Relaxed surfaces of GeHg2I6 (P-3m1)

Miller indices refer to the conventional cell with roughly a = 4.3 Å, c = 20.7 Å. A slab's termination, or an adsorbate's site, needn't be the most stable one. Unless it was free, the lattice is the bulk crystal's, which may come from another functional.

A (10-16) slab (10 Ge, 20 Hg and 60 I atoms), relaxed in r2SCAN+D4 with the first 32 atoms held:
90
Lattice="8.5651 0 0 0 30.5381 0 0 0 26.9798" pbc="T T F"
Hg 2.141 5.671 11.369
Hg 6.424 5.671 11.369
I 0 7.769 11.796
I 4.283 7.769 11.796
I 0 28.118 11.785
I 4.283 28.118 11.785
Ge 0 25.133 12.22
Ge 4.283 25.133 12.22
I 0 11.959 12.644
I 4.283 11.959 12.644
I 0 22.148 12.654
I 4.283 22.148 12.654
Hg 2.141 14.056 13.071
Hg 6.424 14.056 13.071
I 2.141 0.87 13.481
I 6.424 0.87 13.481
I 0 16.156 13.499
I 4.283 16.156 13.499
Hg 0 2.969 13.909
Hg 4.283 2.969 13.909
I 2.141 5.067 14.336
I 6.424 5.067 14.336
I 2.141 25.415 14.325
I 6.424 25.415 14.325
Ge 2.141 22.43 14.76
Ge 6.424 22.43 14.76
I 2.141 9.256 15.184
I 6.424 9.256 15.184
I 2.141 19.446 15.194
I 6.424 19.446 15.194
Hg 0 11.354 15.61
Hg 4.283 11.354 15.61
I 0.199 17.351 6.909
I 4.483 17.353 6.9
Hg 1.653 19.5 7.47
Hg 5.932 19.503 7.477
I 0.001 27.566 7.537
Ge 0.009 30.359 7.491
I 3.351 21.528 7.611
I 7.636 21.526 7.622
I 4.285 27.398 7.658
I 2.427 6.47 8.22
I 6.707 6.47 8.219
I 1.384 10.648 8.711
I 5.668 10.649 8.713
Hg 3.9 8.643 8.849
Hg 8.184 8.639 8.853
I 2.076 0.211 9.184
I 6.521 0.221 9.197
Ge 2.251 27.757 9.669
Ge 6.322 27.76 9.676
I 2.533 14.66 9.888
I 6.817 14.66 9.895
I 2.133 24.81 10.121
I 6.42 24.813 10.124
Hg 4.143 16.782 10.36
Hg 8.424 16.786 10.371
I 1.603 18.833 10.693
I 5.883 18.829 10.689
I 4.362 3.643 10.843
I 0.078 3.658 10.844
I 2.062 13.382 16.137
I 6.346 13.367 16.136
I 0.541 28.734 16.291
I 4.82 28.731 16.287
Hg 2.281 0.243 16.619
Hg 6.565 0.239 16.609
I 0.004 22.75 16.856
I 4.291 22.753 16.858
I 3.891 2.366 17.092
I 8.172 2.365 17.084
Ge 0.101 19.804 17.304
Ge 4.173 19.807 17.311
I 4.347 16.814 17.795
I 8.468 16.804 17.783
Hg 2.524 8.382 18.131
Hg 6.805 8.386 18.127
I 0.755 6.376 18.267
I 5.039 6.377 18.269
I 3.997 10.555 18.76
I 8.282 10.555 18.761
I 2.139 20.165 19.322
I 6.423 19.998 19.443
I 3.073 26.036 19.369
I 7.353 26.037 19.357
Ge 6.415 17.205 19.489
Hg 0.492 28.06 19.503
Hg 4.77 28.063 19.51
I 1.941 30.21 20.08
I 6.225 30.212 20.071

A (01-15) slab (8 Ge, 16 Hg and 48 I atoms), relaxed in r2SCAN+D4 with the first 36 atoms held:
72
Lattice="8.5651 0 0 -2.1413 27.9512 0 0 0 26.784" pbc="T T F"
I 2.141 1.442 11.319
I 6.424 1.442 11.319
I 0 10.769 11.31
I 4.283 10.769 11.31
I 0 25.143 11.783
I 4.283 25.143 11.783
Hg 2.141 4.392 12.008
Hg 6.424 4.392 12.008
Hg 0 13.717 12.001
Hg 4.283 13.717 12.001
Ge 2.141 23.03 12.004
Ge 6.424 23.03 12.004
I 0 20.917 12.226
I 4.283 20.917 12.226
I 2.141 7.34 12.699
I 6.424 7.34 12.699
I 0 16.667 12.69
I 4.283 16.667 12.69
I 0 3.903 14.094
I 4.283 3.903 14.094
I 2.141 13.23 14.085
I 6.424 13.23 14.085
I 2.141 27.603 14.558
I 6.424 27.603 14.558
Hg 0 6.852 14.783
Hg 4.283 6.852 14.783
Hg 2.141 16.178 14.776
Hg 6.424 16.178 14.776
Ge 0 25.491 14.78
Ge 4.283 25.491 14.78
I 2.141 23.378 15.001
I 6.424 23.378 15.001
I 0 9.8 15.474
I 4.283 9.8 15.474
I 2.141 19.127 15.465
I 6.424 19.127 15.465
I 3.112 1.607 7.16
I 7.394 1.607 7.16
I 3.318 10.913 7.156
I 7.601 10.913 7.156
Hg 0.728 2.041 9.038
Hg 5.011 2.041 9.038
Hg 1.449 11.34 9.054
Hg 5.732 11.34 9.054
I 2.21 22.769 9.107
I 6.493 22.769 9.107
Ge -0.135 20.486 9.451
Ge 4.147 20.486 9.451
I 2.18 18.52 9.581
I 6.463 18.52 9.581
I 0.257 4.912 9.845
I 4.539 4.912 9.845
I 1.917 14.225 9.856
I 6.2 14.225 9.856
I 1.896 6.341 16.933
I 6.179 6.341 16.933
I -0.247 15.661 16.935
I 4.035 15.661 16.935
I 2.163 2.05 17.203
I 6.446 2.05 17.203
Ge 4.117 0.082 17.333
Ge 8.399 0.082 17.333
Hg 1.442 9.23 17.732
Hg 5.725 9.23 17.732
Hg -0.715 18.539 17.735
Hg 3.568 18.539 17.735
I 0.061 25.752 17.679
I 4.343 25.752 17.679
I 3.309 9.653 19.631
I 7.592 9.653 19.631
I 1.169 18.974 19.622
I 5.451 18.974 19.622

A (10-11) slab (6 Ge, 12 Hg and 36 I atoms), relaxed in r2SCAN+D4 with the first 18 atoms held:
54
Lattice="8.5651 0 0 2.1413 21.2401 0 0 0 24.6215" pbc="T T F"
I 2.141 17.812 10.792
I 6.424 17.812 10.792
I 2.141 7.069 11.398
I 6.424 7.069 11.398
I 4.283 14.161 11.4
I 8.565 14.161 11.4
Hg 4.283 5.132 12.31
Hg 8.565 5.132 12.31
Hg 2.141 12.223 12.312
Hg 6.424 12.223 12.312
Ge 4.283 19.297 12.311
Ge 8.565 19.297 12.311
I 2.141 3.193 13.222
I 6.424 3.193 13.222
I 4.283 10.286 13.224
I 8.565 10.286 13.224
I 2.141 20.782 13.83
I 6.424 20.782 13.83
I 0.801 7.248 7.16
I 5.083 7.248 7.16
I 2.816 14.261 7.22
I 7.099 14.261 7.22
I 4.257 18.309 7.292
I 8.539 18.309 7.292
Hg 2.619 5.868 8.571
Hg 6.902 5.868 8.571
Hg 4.678 12.887 8.589
Hg 8.961 12.887 8.589
Ge 2.315 19.684 8.702
Ge 6.598 19.684 8.702
I 4.07 3.765 9.47
I 8.352 3.765 9.47
I 1.82 10.782 9.533
I 6.102 10.782 9.533
I 2.047 0.17 10.263
I 6.329 0.17 10.263
I 4.377 17.185 14.358
I 8.66 17.185 14.358
I 4.604 6.572 15.089
I 8.887 6.572 15.089
I 2.354 13.589 15.152
I 6.637 13.589 15.152
Ge 1.967 18.911 15.919
Ge 6.25 18.911 15.919
Hg 1.745 4.468 16.032
Hg 6.028 4.468 16.032
Hg 3.804 11.487 16.051
Hg 8.087 11.487 16.051
I 4.308 20.285 17.33
I 8.591 20.285 17.33
I 3.607 3.093 17.401
I 7.89 3.093 17.401
I 1.341 10.107 17.461
I 5.623 10.107 17.461
